Relaxed point defects in Zr2V2C3 (C2/m)

Each is one defect in a periodic cell, named by the atoms that it adds and removes. Nearby atoms may have rearranged, and its site needn't be the most stable one. Unless it was free, the lattice is the bulk crystal's, which may come from another functional.

Si in place of one C atom (C26SiV18Zr18), relaxed in r2SCAN:
63
Lattice="0 -9.5253 0 -7.1479 4.7627 5.0553 -9.2096 0 -4.9809" pbc="T T T"
C -6.9 -7.91 -3.701
C -6.912 -4.76 -3.682
C -6.9 -1.611 -3.701
V -8.11 0.002 -3.436
V -8.129 -6.337 -3.3
V -8.129 -3.184 -3.3
V -6.396 -7.739 -1.719
V -6.499 -4.76 -1.683
V -6.396 -1.782 -1.719
V -11.993 -6.342 -1.647
V -11.993 -3.179 -1.647
V -11.985 0.002 -1.643
C -7.745 -6.316 -1.295
C -13.215 -4.76 -1.277
C -7.745 -3.205 -1.295
C -13.205 -1.584 -1.273
C -13.205 1.588 -1.273
Si -7.685 0.002 -1.25
Zr -3.944 -6.336 -0.782
Zr -9.405 -4.76 -0.767
Zr -14.868 -3.157 -0.791
Zr -3.944 -3.185 -0.782
Zr -14.87 0.002 -0.771
Zr -3.97 0.002 -0.782
Zr -14.868 3.162 -0.791
Zr -9.486 -1.661 -0.731
Zr -9.486 1.666 -0.731
C -5.429 -7.907 0.048
C -5.444 -4.76 0.036
C -5.429 -1.613 0.048
C -10.924 -6.331 0.061
C -10.924 -3.189 0.061
C -10.909 0.002 0.051
Zr -1.488 -7.937 0.816
Zr -1.488 -4.76 0.827
Zr -1.488 -1.584 0.816
Zr -6.952 -6.342 0.856
Zr -12.407 -4.76 0.864
Zr -6.952 -3.179 0.856
Zr -12.404 -1.573 0.858
Zr -12.404 1.578 0.858
Zr -6.876 0.002 1.063
C -3.132 0.002 1.345
C -3.132 -6.345 1.351
C -8.624 -4.76 1.374
C -3.132 -3.176 1.351
C -8.615 -1.598 1.391
C -8.615 1.603 1.39
V -4.364 -4.76 1.722
V -4.35 -1.584 1.726
V -4.35 1.589 1.726
V -9.858 -3.183 1.778
V -9.835 0.002 1.754
V -9.858 3.187 1.778
V -8.251 -4.76 3.346
V -8.24 -1.589 3.368
V -8.24 1.594 3.368
C -9.448 0.002 3.748
C -9.459 -3.176 3.757
C -9.459 3.18 3.757
C -7.156 -4.76 5.005
C -7.149 -1.583 5.05
C -7.149 1.587 5.05
